Relaxed point defects in CuIn2Se3Br (Cm)

Each is one defect in a periodic cell, named by the atoms that it adds and removes. Nearby atoms may have rearranged, and its site needn't be the most stable one. Unless it was free, the lattice is the bulk crystal's, which may come from another functional.

Br in place of one Se atom (Br9Cu8In16Se23, charge +1), loosely relaxed in r2SCAN:
56
Lattice="1.1704 8.2325 -7.0078 1.1704 -8.2325 -7.0078 -13.6448 0 -0.0741" pbc="T T T"
Br -8.739 0.008 -13.753
Se -5.671 -2.057 -12.026
Se -5.669 2.057 -12.026
Br 1.449 0.001 -11.928
In -4.945 0 -10.654
In -11.703 -2.266 -10.511
In -11.698 2.266 -10.515
Se -9.099 -2.063 -10.389
Se -9.094 2.062 -10.388
Se -2.309 -4.115 -10.347
Se -2.287 0 -10.345
Se -2.302 4.117 -10.349
In -8.528 -4.145 -8.862
In -8.527 4.147 -8.86
In -1.8 -2.062 -8.815
In -8.542 0 -8.839
In -1.797 2.065 -8.817
Se 0.744 -6.124 -8.209
Se -6.027 -4.121 -8.235
Se 0.732 -2.021 -8.157
Se -6.03 0.002 -8.241
Se 0.733 2.034 -8.162
Se -6.024 4.124 -8.235
Se 0.748 6.128 -8.211
Cu -5.617 -6.178 -7.054
Cu -12.427 -4.085 -7.082
Cu -5.636 -2.056 -7.057
Cu -5.633 2.062 -7.057
Cu -12.428 4.089 -7.075
Cu -5.621 6.184 -7.055
Cu -12.419 0.011 -7.022
Br -9.942 -4.106 -6.73
Br -9.944 0.001 -6.703
Br -9.94 4.115 -6.726
Br -3.11 -6.198 -6.646
Br -3.126 -2.062 -6.644
Br -3.123 2.066 -6.644
Br -3.111 6.199 -6.649
Se -0.031 -4.111 -4.986
Se -6.843 -2.059 -5.016
Se -0.059 -0.003 -4.963
Se -6.842 2.056 -5.017
Se -0.035 4.108 -4.983
In -12.938 -2.04 -3.66
In -12.945 2.037 -3.659
In -6.118 -4.114 -3.641
In -6.118 -0.001 -3.639
In -6.124 4.117 -3.642
Se -10.299 -2.066 -3.411
Se -10.304 2.068 -3.413
Se -3.472 0.002 -3.35
In -9.713 0.002 -1.906
In -2.953 -2.05 -1.816
In -2.956 2.054 -1.815
Se -7.216 0.003 -1.237
Cu -13.473 0 -0.41

Br in place of one Cu atom (Br9Cu7In16Se24, charge -2), loosely relaxed in r2SCAN:
56
Lattice="1.1704 8.2325 -7.0078 1.1704 -8.2325 -7.0078 -13.6448 0 -0.0741" pbc="T T T"
Br -1.224 0.002 -13.966
Br -8.531 0 -13.706
Se -5.592 -2.074 -12.065
Se -5.589 2.069 -12.065
Se 1.384 0 -11.858
In -4.888 -0.002 -10.686
In -11.77 -2.049 -10.561
In -11.771 2.052 -10.559
Se -2.247 0.002 -10.471
Se -2.245 -4.191 -10.357
Se -9.11 -2.074 -10.423
Se -9.11 2.074 -10.425
Se -2.245 4.19 -10.357
In -8.546 -4.111 -8.902
In -1.75 -2.076 -8.913
In -8.555 0.002 -8.947
In -1.749 2.08 -8.912
In -8.548 4.114 -8.906
Se -6.05 -4.105 -8.295
Se -6.054 0.002 -8.308
Se -6.052 4.105 -8.3
Se 0.801 -6.259 -8.1
Se 0.725 -2.094 -8.118
Se 0.724 2.095 -8.115
Se 0.8 6.265 -8.1
Cu -5.456 -6.147 -7.055
Cu -5.611 -2.054 -7.112
Cu -5.616 2.059 -7.11
Cu -5.462 6.147 -7.057
Cu 1.13 -4.199 -7.008
Cu 1.123 0 -7.014
Cu 1.129 4.202 -7.012
Br -3.109 -1.735 -6.78
Br -9.951 0.002 -6.8
Br -3.113 1.739 -6.782
Br -9.918 4.048 -6.752
Br -3.176 -5.14 -6.742
Br -9.917 -4.046 -6.748
Br -3.182 5.138 -6.747
Se -6.775 -2.042 -5.032
Se -6.775 2.037 -5.027
Se 0.087 -4.092 -4.863
Se 0.104 -0.002 -4.877
Se 0.089 4.091 -4.865
In -6.032 -4.108 -3.659
In -5.896 -0.002 -3.682
In -6.034 4.108 -3.656
Se -3.306 0 -3.566
In -12.903 -2.047 -3.498
In -12.904 2.049 -3.499
Se -10.221 -2.025 -3.36
Se -10.221 2.026 -3.357
In -9.529 0 -1.806
In -2.899 -1.946 -1.686
In -2.898 1.949 -1.686
Se -6.978 0 -1.242

Br in place of one In atom (Br9Cu8In15Se24, charge -2), loosely relaxed in r2SCAN:
56
Lattice="1.1704 8.2325 -7.0078 1.1704 -8.2325 -7.0078 -13.6448 0 -0.0741" pbc="T T T"
Br -8.81 0.015 -13.742
Se 1.116 0.037 -11.981
Se -5.573 -1.995 -11.946
Se -5.62 2.035 -11.933
Se -9.29 -2.324 -10.687
In -11.849 -2.064 -10.704
In -11.618 2.072 -10.681
In -4.987 -4.071 -10.535
In -4.828 0.031 -10.504
Se -9.103 2.054 -10.475
Se -2.331 -4.1 -10.298
Se -2.177 0.002 -10.297
Se -2.332 4.107 -10.311
Br -7.727 -0.85 -9.129
In -8.694 3.985 -8.952
In -8.676 -4.082 -8.917
In -1.653 -2.064 -8.784
In -1.624 2.082 -8.794
Se 0.762 -6.163 -8.219
Se -6.132 -4.072 -8.179
Se 0.833 -2.002 -8.17
Se 0.857 2.008 -8.198
Se -6.155 4.156 -8.215
Se 0.766 6.173 -8.231
Se -5.626 0.059 -8.014
Cu -5.728 -6.138 -7.052
Cu -5.696 6.204 -7.057
Cu 1.147 -4.09 -7.01
Cu -5.594 2.175 -6.97
Cu 1.144 4.089 -7.041
Cu -5.4 -2.063 -6.925
Cu -12.34 0.013 -6.883
Br -9.981 4.208 -6.753
Br -3.173 -6.234 -6.694
Br -9.975 -4.158 -6.725
Br -3.152 6.212 -6.715
Br -2.951 -2.264 -6.581
Br -3.052 2.17 -6.648
Br -10.042 0.059 -6.406
Se -0.082 -4.137 -4.966
Se -6.789 -2.061 -4.998
Se -6.845 2.122 -4.951
Se -0.133 4.09 -5.021
Se -0.18 -0.007 -4.943
In -12.936 -2.063 -3.724
In -12.96 2.056 -3.72
In -6.187 0.025 -3.596
In -6.159 -4.107 -3.549
Se -10.313 -2.087 -3.406
Se -10.327 2.036 -3.406
Se -3.533 0.019 -3.336
In -9.835 -0.027 -1.916
In -2.906 -2.041 -1.842
In -2.917 2.059 -1.808
Se -7.32 0.026 -1.22
Cu -0.036 -0.002 -0.017

Br in place of one In atom (Br9Cu8In15Se24, charge -4), loosely relaxed in r2SCAN:
56
Lattice="1.1704 8.2325 -7.0078 1.1704 -8.2325 -7.0078 -13.6448 0 -0.0741" pbc="T T T"
Br -8.812 -0.182 -13.668
Se -5.514 -2.002 -12.035
Se 1.213 -0.068 -12.012
Se -5.513 2.04 -12.019
Se -8.97 -2.412 -10.778
In -11.468 -2.14 -10.786
In -11.537 1.984 -10.747
In -5.04 -4.067 -10.577
In -4.909 0.016 -10.488
Se -2.328 -4.077 -10.358
Se -2.207 -0.012 -10.42
Se -2.288 4.152 -10.447
Se -9.114 1.767 -10.078
In -8.644 4.031 -9.122
In -1.671 2.086 -8.967
In -1.525 -2.044 -8.898
In -8.679 -3.516 -8.452
Se 0.898 -6.183 -8.414
Se -6.147 0.031 -8.316
Se 0.779 2.025 -8.325
Se -6.118 4.136 -8.314
Se 0.79 6.159 -8.3
Se -6.035 -4.004 -8.167
Se 0.97 -2.078 -8.25
Br -9.245 -1.322 -7.288
Cu -5.592 2.016 -7.199
Cu -5.647 6.173 -7.156
Cu -5.61 -6.108 -7.122
Cu -12.329 -4.197 -7.13
Cu -5.456 -1.881 -7.129
Cu 1.167 4.076 -7.09
Cu 0.931 -0.038 -6.95
Br -9.946 4.372 -6.941
Br -3.039 -6.194 -6.789
Br -3.052 2.189 -6.806
Br -3.092 6.186 -6.813
Br -2.929 -2.037 -6.745
Br -9.979 -4.644 -6.395
Br -10.786 1.054 -5.867
Se -6.74 2.129 -5.087
Se 0.031 -4.202 -5.02
Se -6.646 -2.025 -5.043
Se -0.047 4.065 -5.032
Se -0.356 -0.056 -4.896
In -12.572 1.988 -4.014
In -12.914 -2.073 -3.799
In -6.118 -4.097 -3.636
In -6.212 0.075 -3.627
Se -10.276 -1.964 -3.482
Se -3.56 0.056 -3.379
Se -10.227 2.351 -2.83
In -2.861 -2.012 -1.955
In -2.767 2.091 -1.92
In -9.834 0.062 -1.823
Se -7.266 0.035 -1.232
Cu -0.011 0.035 -0.108

Br in place of one In atom (Br9Cu8In15Se24, charge +1, atomic moments summing to 0.7 μB), loosely relaxed in r2SCAN:
56
Lattice="1.1704 8.2325 -7.0078 1.1704 -8.2325 -7.0078 -13.6448 0 -0.0741" pbc="T T T"
Br -8.764 -0.036 -13.689
Se -5.726 -2.094 -12.106
Se 1.192 -0.034 -11.951
Br -5.158 0.903 -10.665
In -11.74 -2.078 -10.616
In -11.746 2.012 -10.613
Se -9.095 -2.049 -10.354
Se -2.114 -0.119 -10.377
Se -2.327 4.052 -10.393
Se -2.245 -4.131 -10.338
Se -9.098 2.007 -10.314
In -8.559 -4.124 -8.881
In -1.757 1.919 -8.887
In -1.676 -2.05 -8.815
In -8.525 -0.036 -8.768
In -8.596 4.087 -8.818
Se -6.017 -4.079 -8.32
Se -6.034 4.022 -8.314
Se 0.767 -6.206 -8.175
Se 0.765 2.05 -8.164
Se 0.742 6.142 -8.179
Se 0.839 -2.113 -8.133
Se -6.028 -0.062 -8.094
Cu -5.632 -6.155 -7.203
Cu -12.439 -0.016 -7.073
Cu -12.435 4.095 -7.053
Cu -12.438 8.2 -7.077
Cu -12.423 -4.173 -7.036
Cu -5.519 -2.08 -7.017
Cu -5.63 1.967 -7.003
Cu -5.658 6.001 -7.003
Br -3.154 -6.227 -6.675
Br -9.901 -4.139 -6.701
Br -3.102 2.063 -6.703
Br -9.939 4.13 -6.65
Br -3.15 6.119 -6.711
Br -3.048 -2.137 -6.639
Br -9.951 -0.005 -6.645
Se -7.05 -5.806 -5.369
Se -6.858 -1.915 -5.068
Se -6.856 2.106 -4.987
Se 0.009 -4.165 -4.92
Se -0.002 -0.03 -4.941
Se 0.008 4.1 -4.925
In -6.111 -3.971 -3.717
In -6.022 4.193 -3.718
In -12.929 -2.089 -3.634
In -6.067 0.078 -3.624
In -12.924 2.029 -3.636
Se -3.445 -0.017 -3.354
Se -10.277 2.026 -3.354
Se -10.283 -2.092 -3.342
In -2.941 -2.122 -1.858
In -9.736 -0.025 -1.827
In -2.924 2.042 -1.81
Se -7.199 -0.07 -1.239

Se in place of one Br atom (Br7Cu8In16Se25, charge -1), relaxed in r2SCAN:
56
Lattice="1.1704 8.2325 -7.0078 1.1704 -8.2325 -7.0078 -13.6448 0 -0.0741" pbc="T T T"
Cu -11.008 0.001 -13.978
Se -8.749 -0.012 -13.399
Se -5.637 -2.083 -12.021
Se 1.117 -0.005 -12.007
Se -5.638 2.07 -12.023
In -11.754 -2.049 -10.709
In -4.953 -0.004 -10.658
In -11.754 2.042 -10.709
Se -2.28 -4.124 -10.362
Se -9.107 -2.087 -10.434
Se -2.305 -0.002 -10.365
Se -9.105 2.073 -10.441
Se -2.281 4.118 -10.362
In -8.585 -4.148 -8.89
In -1.721 -2.06 -8.852
In -8.565 -0.003 -8.935
In -1.72 2.058 -8.851
In -8.586 4.135 -8.897
Se -6.056 -0.001 -8.257
Se 0.798 -6.234 -8.191
Se -6.059 -4.124 -8.249
Se 0.789 -2.065 -8.219
Se 0.79 2.065 -8.219
Se -6.06 4.12 -8.25
Se 0.797 6.231 -8.193
Cu -5.635 -6.197 -7.08
Cu -12.455 -4.152 -7.13
Cu -5.641 -2.065 -7.077
Cu -12.453 0.001 -7.103
Cu -5.639 2.063 -7.076
Cu -12.446 4.154 -7.131
Cu -5.64 6.194 -7.08
Br -9.923 -0.001 -6.768
Br -3.112 -6.153 -6.697
Br -9.941 -4.034 -6.723
Br -3.117 -2.053 -6.708
Br -3.115 2.052 -6.707
Br -9.935 4.03 -6.727
Br -3.115 6.147 -6.698
Se 0.017 -4.107 -4.981
Se -6.815 -2.064 -5.016
Se 0.015 -0.007 -4.968
Se -6.812 2.05 -5.015
Se 0.023 4.095 -4.981
In -6.1 -4.114 -3.624
In -12.886 -2.061 -3.648
In -6.153 -0.006 -3.597
In -12.888 2.048 -3.647
In -6.099 4.103 -3.622
Se -10.272 -1.99 -3.321
Se -3.491 -0.002 -3.342
Se -10.273 1.98 -3.323
In -2.875 -2.053 -1.828
In -2.874 2.05 -1.828
In -9.905 -0.002 -1.524
Se -7.26 -0.002 -1.245

Se in place of one Cu atom (Br8Cu7In16Se25, charge +1), relaxed in r2SCAN:
56
Lattice="1.1704 8.2325 -7.0078 1.1704 -8.2325 -7.0078 -13.6448 0 -0.0741" pbc="T T T"
Br -8.484 0.009 -13.759
Se -5.697 -2.075 -12.081
Se -5.693 2.066 -12.077
Se 0.852 -0.004 -11.756
In -5.032 -0.005 -10.692
In -11.725 -2.124 -10.627
In -11.729 2.121 -10.618
Se -2.32 -4.09 -10.367
Se -9.114 -2.032 -10.423
Se -9.116 2.029 -10.422
Se -2.31 4.078 -10.367
Se -2.391 -0.005 -10.321
In -8.516 -4.107 -8.903
In -8.516 4.109 -8.906
In -1.818 -2.056 -8.812
In -8.564 0.001 -8.841
In -1.816 2.045 -8.809
Se -6.016 -4.107 -8.268
Se -6.051 -0.002 -8.258
Se -6.016 4.105 -8.27
Se 0.741 -5.808 -8.208
Se 0.73 -1.981 -8.213
Se 0.73 1.97 -8.203
Se 0.736 5.839 -8.184
Cu -5.604 -6.168 -7.079
Cu -5.609 -2.056 -7.076
Cu -5.61 2.055 -7.077
Cu -5.605 6.167 -7.08
Cu -12.311 -3.877 -6.967
Cu -12.419 -0.013 -6.988
Cu -12.32 3.871 -6.974
Br -9.865 -4.062 -6.721
Br -9.939 -0.001 -6.688
Br -9.873 4.072 -6.727
Br -3.092 -6.129 -6.638
Br -3.111 -2.054 -6.625
Br -3.113 2.056 -6.624
Br -3.095 6.129 -6.638
Se -6.799 -2.044 -5.028
Se -6.796 2.03 -5.026
Se 0.002 -4.077 -4.931
Se -0.001 -0.006 -4.877
Se -0.005 4.079 -4.943
In -6.121 -4.131 -3.679
In -5.99 -0.007 -3.674
In -6.127 4.126 -3.678
In -12.827 -2.051 -3.613
In -12.826 2.053 -3.632
Se -10.209 -2.062 -3.425
Se -10.209 2.069 -3.43
Se -3.344 -0.002 -3.323
In -9.572 0.005 -1.896
In -2.969 -2.106 -1.817
In -2.965 2.1 -1.816
Se -7.066 -0.001 -1.279
Se -0.691 0.017 -0.134

Se in place of one In atom (Br8Cu8In15Se25, charge +1), loosely relaxed in r2SCAN:
56
Lattice="1.1704 8.2325 -7.0078 1.1704 -8.2325 -7.0078 -13.6448 0 -0.0741" pbc="T T T"
Br -8.793 0.001 -13.706
Se -5.7 -1.95 -12.066
Se -5.715 1.956 -12.062
Se 1.196 -0.006 -11.965
Se -4.956 0.015 -10.73
In -11.766 -2.067 -10.646
In -11.768 2.056 -10.642
Se -2.286 -4.082 -10.367
Se -9.11 -2.06 -10.361
Se -2.01 0 -10.412
Se -9.111 2.054 -10.357
Se -2.286 4.082 -10.363
In -8.609 -4.123 -8.841
In -1.666 -2.013 -8.835
In -8.606 -0.002 -8.83
In -1.668 2.014 -8.832
In -8.608 4.119 -8.838
Se 0.753 -6.171 -8.196
Se -6.073 -4.115 -8.235
Se 0.831 -2.081 -8.158
Se -6.076 -0.016 -8.197
Se 0.83 2.08 -8.155
Se -6.069 4.102 -8.226
Se 0.754 6.172 -8.194
Cu -5.629 -6.174 -7.06
Cu -12.432 -4.14 -7.062
Cu -12.436 0 -7.085
Cu -5.607 2.001 -7.065
Cu -12.432 4.142 -7.063
Cu -5.629 6.166 -7.065
Cu -5.602 -2.031 -7.05
Br -3.129 -6.169 -6.687
Br -9.913 -4.16 -6.655
Br -3.101 -2.051 -6.707
Br -9.935 -0.003 -6.659
Br -3.101 2.052 -6.707
Br -9.914 4.16 -6.654
Br -3.129 6.168 -6.689
Se -0.009 -4.132 -4.955
Se -6.833 -2.095 -5.019
Se -0.004 -0.006 -4.969
Se -6.831 2.09 -5.025
Se -0.01 4.119 -4.957
In -12.953 -2.063 -3.656
In -12.953 2.054 -3.657
In -6.076 -4.138 -3.594
In -6.103 0.001 -3.65
In -6.075 4.141 -3.604
Se -10.302 -2.066 -3.361
Se -3.474 0 -3.361
Se -10.303 2.059 -3.364
In -2.919 -2.069 -1.839
In -9.777 -0.001 -1.846
In -2.921 2.074 -1.84
Se -7.238 0 -1.263
Cu -0.001 0.002 -0.025

Cu in place of one Br atom (Br7Cu9In16Se24, charge -2), loosely relaxed in r2SCAN:
56
Lattice="1.1704 8.2325 -7.0078 1.1704 -8.2325 -7.0078 -13.6448 0 -0.0741" pbc="T T T"
Cu -9.363 -0.023 -12.481
Se 1.384 -0.006 -12.164
Se -5.538 -2.062 -11.967
Se -5.531 2.063 -11.967
In -11.644 -2.087 -10.777
Se -8.997 1.768 -10.789
In -11.607 2.078 -10.773
Se -9.016 -1.849 -10.718
In -4.851 0 -10.592
In -4.947 4.136 -10.52
Se -2.181 0 -10.35
Se -2.253 -4.141 -10.346
Se -2.261 4.139 -10.343
In -8.655 -4.194 -9.149
In -8.743 4.159 -9.108
In -8.482 -0.002 -8.96
In -1.64 -2.086 -8.854
In -1.629 2.09 -8.855
Se 0.831 -6.177 -8.322
Se 0.898 -2.091 -8.294
Se 0.91 2.098 -8.299
Se 0.83 6.159 -8.318
Se -6.079 -4.117 -8.216
Se -5.988 0.001 -8.207
Se -6.099 4.125 -8.205
Cu -12.431 0.005 -7.199
Cu -5.66 -6.211 -7.11
Cu -12.268 -4.155 -7.143
Cu -12.258 4.147 -7.116
Cu -5.661 6.215 -7.11
Cu -5.618 -2.079 -7.041
Cu -5.615 2.089 -7.049
Br -9.885 0.021 -6.825
Br -3.11 -6.169 -6.681
Br -9.834 -4.108 -6.698
Br -3.04 -2.058 -6.714
Br -3.035 2.05 -6.717
Br -3.108 6.181 -6.678
Br -9.854 4.152 -6.577
Se 0.094 -4.099 -5.055
Se -0.053 -0.007 -5.106
Se 0.061 4.086 -5.053
Se -6.785 -2.069 -4.965
Se -6.775 2.055 -4.967
In -12.78 -2.009 -3.787
In -12.791 2.004 -3.797
In -6.1 4.096 -3.535
In -6.431 -0.007 -3.416
Se -3.666 -0.002 -3.267
Se -10.341 -1.6 -3.106
Se -10.341 1.62 -3.111
In -2.882 -2.02 -1.818
In -2.883 2.016 -1.819
Se -7.6 0.001 -1.097
In -10.625 -0.013 -0.872
Cu -13.371 -0.007 -0.298

Cu in place of one Br atom (Br7Cu9In16Se24, charge -1, atomic moments summing to 0.6 μB), loosely relaxed in r2SCAN:
56
Lattice="1.1704 8.2325 -7.0078 1.1704 -8.2325 -7.0078 -13.6448 0 -0.0741" pbc="T T T"
Cu -9.471 0.017 -12.475
Se 1.57 -0.005 -12.155
Se -5.57 -2.071 -11.987
Se -5.57 2.061 -11.984
In -11.67 -2.114 -10.729
Se -9.023 1.9 -10.654
In -11.663 2.103 -10.721
Se -9.025 -1.943 -10.63
In -4.87 -0.005 -10.619
Se -2.247 -4.139 -10.356
Se -2.205 -0.001 -10.357
Se -2.245 4.134 -10.353
In -8.542 -4.197 -9.085
In -8.549 4.188 -9.077
In -8.489 -0.009 -8.943
In -1.685 -2.082 -8.846
In -1.683 2.08 -8.843
Se 0.812 -6.166 -8.328
Se 0.849 -2.071 -8.277
Se 0.851 2.065 -8.271
Se 0.816 6.162 -8.328
Se -6.029 -4.118 -8.224
Se -5.994 -0.001 -8.226
Se -6.023 4.122 -8.215
Cu -12.32 -4.143 -7.17
Cu -12.415 -0.004 -7.158
Cu -12.32 4.141 -7.167
Cu -5.656 -6.221 -7.103
Cu -5.651 6.23 -7.104
Cu -5.621 -2.066 -7.034
Cu -5.617 2.067 -7.036
Br -9.852 -4.037 -6.788
Br -9.891 -0.004 -6.809
Br -9.858 4.04 -6.761
Br -3.118 -6.176 -6.679
Br -3.061 -2.054 -6.695
Br -3.058 2.047 -6.692
Br -3.109 6.186 -6.677
Se 0.095 -4.099 -5.055
Se -0.031 -0.006 -5.069
Se 0.078 4.089 -5.061
Se -6.814 -2.071 -4.978
Se -6.813 2.055 -4.982
In -12.782 -2.022 -3.777
In -12.793 2.02 -3.781
In -6.077 -4.101 -3.569
In -6.076 4.09 -3.579
In -6.431 -0.005 -3.434
Se -3.678 -0.003 -3.289
Se -10.322 -1.695 -3.073
Se -10.325 1.708 -3.085
In -2.903 -2.013 -1.828
In -2.907 2.01 -1.827
Se -7.598 0.002 -1.108
In -10.563 0.007 -0.842
Cu -13.328 -0.003 -0.399

Cu in place of one Se atom (Br8Cu9In16Se23, charge +1), relaxed in r2SCAN:
56
Lattice="1.1704 8.2325 -7.0078 1.1704 -8.2325 -7.0078 -13.6448 0 -0.0741" pbc="T T T"
Cu 2.151 0.002 -13.936
Br -8.923 0.001 -13.612
Se -5.518 -1.968 -11.865
Se -5.529 1.974 -11.861
Se 0.948 -0.003 -11.794
Cu -1.545 0.007 -11.155
In -11.725 -2.124 -10.595
In -4.365 0.006 -10.572
In -11.725 2.123 -10.601
Se -9.083 -2.084 -10.464
Se -9.083 2.085 -10.468
Se -2.303 -4.229 -10.326
Se -2.303 4.232 -10.345
In -1.743 -1.884 -9.192
In -1.745 1.894 -9.194
In -8.416 0.003 -8.998
In -8.579 -4.107 -8.853
In -8.577 4.108 -8.856
In -1.807 6.166 -8.657
In -1.809 -6.162 -8.637
Se -5.906 0.004 -8.324
Se -6.059 -4.12 -8.218
Se 0.708 -2.062 -8.203
Se 0.705 2.074 -8.209
Se -6.056 4.126 -8.221
Se 0.726 -6.162 -8.119
Se 0.726 6.168 -8.124
Cu -12.419 0.006 -7.171
Cu -5.591 -2.02 -7.083
Cu -5.589 2.027 -7.079
Cu -5.726 -6.144 -6.986
Cu -12.444 -4.083 -7.039
Br -3.058 -1.998 -6.951
Br -3.056 2.001 -6.953
Cu -12.441 4.091 -7.04
Cu -5.726 6.16 -6.998
Br -9.88 0.009 -6.878
Br -9.967 -4.009 -6.697
Br -9.964 4.018 -6.7
Br -3.161 -6.283 -6.393
Br -3.167 6.276 -6.419
Se -6.823 -2.045 -5.053
Se 0.023 0 -5.007
Se -6.823 2.054 -5.049
Se -0.043 -4.102 -4.938
Se -0.044 4.104 -4.94
In -6.102 -4.061 -3.618
In -12.99 -2.029 -3.623
In -6.197 0.004 -3.605
In -12.998 2.033 -3.621
In -6.098 4.071 -3.613
Se -10.347 -2.033 -3.301
Se -10.353 2.034 -3.299
Se -3.557 0.008 -3.145
In -9.837 0.002 -1.729
Se -7.296 0.01 -1.184

Cu in place of one Se atom (Br8Cu9In16Se23, charge -1), relaxed in r2SCAN:
56
Lattice="1.1704 8.2325 -7.0078 1.1704 -8.2325 -7.0078 -13.6448 0 -0.0741" pbc="T T T"
Cu 2.078 0.032 -13.902
Br -8.936 0.045 -13.626
Se -5.527 -1.967 -11.859
Se -5.448 1.888 -11.831
Se 0.916 0.016 -11.715
Cu -1.475 0.02 -10.87
In -11.764 -2.079 -10.474
In -4.156 -0.073 -10.54
In -11.754 2.117 -10.47
Se -9.106 -2.059 -10.434
Se -9.09 2.077 -10.428
In -1.848 -2.027 -9.366
In -1.773 2.008 -9.311
In -8.305 0.007 -8.988
In -8.574 -4.099 -8.859
In -8.55 4.12 -8.861
In -1.857 -6.178 -8.734
In -1.839 6.196 -8.706
Se -5.806 -0.021 -8.313
Se -6.069 -4.149 -8.244
Se -6.045 4.104 -8.249
Se 0.665 -6.142 -8.092
Se 0.622 -2.026 -8.141
Se 0.707 2.131 -8.103
Se 0.687 6.2 -8.082
Cu -5.539 -2.06 -7.059
Cu -12.397 0.04 -7.124
Cu -5.508 2.02 -7.06
Cu -5.723 -6.181 -7.006
Cu 1.12 -4.039 -6.965
Br -3.038 -2.227 -6.998
Br -3.02 2.215 -6.958
Cu -12.445 4.139 -6.988
Cu -5.723 6.134 -7.006
Br -9.855 -0.015 -6.901
Br -9.992 -4.075 -6.722
Br -9.917 4.154 -6.69
Br -3.172 -6.218 -6.537
Br -3.173 6.265 -6.52
Se -6.868 -2.091 -5.08
Se -6.878 2.004 -5.104
Se 0.035 0.009 -4.962
Se -0.003 -4.117 -4.866
Se -0.004 4.15 -4.865
In -6.064 -4.101 -3.651
In -6.211 -0.033 -3.65
In -6.135 4.034 -3.675
In -13.018 -2.024 -3.561
In -13.026 2.049 -3.567
Se -3.518 3.829 -3.5
Se -3.468 -3.841 -3.443
Se -10.361 -2.019 -3.298
Se -10.37 2.041 -3.303
Se -3.57 -0.002 -3.23
In -9.828 0.013 -1.73
Se -7.294 -0.025 -1.203

Cu in place of one Se atom (Br8Cu9In16Se23, charge -3), loosely relaxed in r2SCAN:
56
Lattice="1.1704 8.2325 -7.0078 1.1704 -8.2325 -7.0078 -13.6448 0 -0.0741" pbc="T T T"
Br -8.879 -0.051 -13.748
Se -5.802 2.133 -12.091
Se -5.711 -1.906 -11.921
Se 0.967 0.011 -11.746
Cu -1.867 -0.239 -10.841
In -4.449 0.237 -10.834
Se -2.221 3.985 -10.631
In -11.803 -2.091 -10.506
In -11.766 2.07 -10.468
Se -9.129 -2.038 -10.413
Se -9.108 2.059 -10.39
Se -2.245 -4.151 -10.286
In -1.968 1.731 -9.262
In -8.497 -4.102 -8.925
In -1.544 -1.788 -8.888
In -8.369 0.003 -8.928
In -8.439 4.119 -8.864
In -2.387 5.844 -8.467
Se -5.873 0.071 -8.388
Se -6.001 -4.026 -8.32
Se -5.914 4.261 -8.308
Se 0.582 2.005 -8.157
Se 0.484 6.103 -8.157
Se 0.676 -6.258 -8.114
Se 0.987 -2.188 -7.994
Cu -5.587 2.137 -7.161
Cu -5.705 -6.093 -7.102
Cu -5.524 -1.941 -7.088
Cu -12.433 -0.012 -7.094
Cu 1.116 4.087 -7.055
Cu -12.364 -4.275 -6.966
Br -3.05 2.06 -6.889
Cu -5.64 6.29 -6.947
Cu 0.806 8.108 -6.936
Br -9.828 0.073 -6.799
Br -9.958 4.093 -6.782
Br -3.166 -6.141 -6.688
Br -9.808 -4.238 -6.726
Br -3.049 -2.131 -6.721
Br -3.306 6.661 -5.746
Se -6.807 -1.984 -5.079
Se -6.789 2.162 -5.086
Se 0.078 -4.151 -4.865
Se 0.075 -0.032 -4.911
Se 0.065 4.1 -4.903
In -5.964 -4.095 -3.798
In -6.025 0.087 -3.725
In -5.983 4.22 -3.707
In -12.986 2.027 -3.553
In -13.039 -2.07 -3.458
Se -10.313 2.035 -3.354
Se -10.331 -2.059 -3.328
Se -3.477 -0.096 -3.319
In -3.02 1.979 -1.883
In -9.726 -0.015 -1.812
Se -7.199 0.053 -1.292

Cu in place of one Se atom (Br8Cu9In16Se23, charge -2, atomic moments summing to 0.7 μB), relaxed in r2SCAN:
56
Lattice="1.1704 8.2325 -7.0078 1.1704 -8.2325 -7.0078 -13.6448 0 -0.0741" pbc="T T T"
Br -8.899 -0.027 -13.726
Se -5.687 2.046 -12.04
Se -5.743 -1.965 -11.934
Se 0.931 0.02 -11.734
Cu -1.795 -0.164 -10.893
In -4.451 0.074 -10.794
Se -2.211 3.989 -10.562
In -11.795 -2.096 -10.536
In -11.743 2.088 -10.482
Se -9.137 -2.046 -10.427
Se -9.085 2.071 -10.409
Se -2.276 -4.145 -10.338
In -1.826 1.762 -9.199
In -1.655 -1.865 -8.965
In -8.366 0.004 -8.958
In -8.524 -4.097 -8.907
In -8.456 4.123 -8.854
In -2.328 5.923 -8.483
Se -5.861 0.061 -8.38
Se -6.022 -4.04 -8.305
Se -5.928 4.228 -8.285
Se 0.681 -6.239 -8.124
Se 0.85 -2.147 -8.062
Se 0.673 2.025 -8.13
Se 0.504 6.116 -8.15
Cu -5.7 -6.099 -7.1
Cu -5.562 -1.953 -7.094
Cu -12.396 -0.026 -7.092
Cu -5.561 2.12 -7.136
Cu -12.415 -4.22 -7
Cu 1.131 4.114 -7.019
Cu -5.658 6.275 -6.956
Br -3.029 2.058 -6.882
Cu 0.792 8.129 -6.937
Br -3.059 -2.057 -6.772
Br -9.819 0.013 -6.826
Br -9.948 4.081 -6.759
Br -3.16 -6.067 -6.697
Br -9.886 -4.163 -6.729
Br -3.322 6.731 -5.804
Se -6.797 -2.033 -5.059
Se -6.805 2.109 -5.09
Se 0.063 -4.135 -4.865
Se 0.092 -0.035 -4.922
Se 0.036 4.091 -4.896
In -5.958 -4.12 -3.742
In -6.032 0.051 -3.711
In -6.045 4.163 -3.704
In -12.965 2.019 -3.559
In -13.026 -2.063 -3.46
Se -10.326 -2.053 -3.315
Se -3.465 -0.053 -3.339
Se -10.304 2.034 -3.333
In -3.001 2 -1.878
In -9.735 -0.017 -1.783
Se -7.2 0.044 -1.282
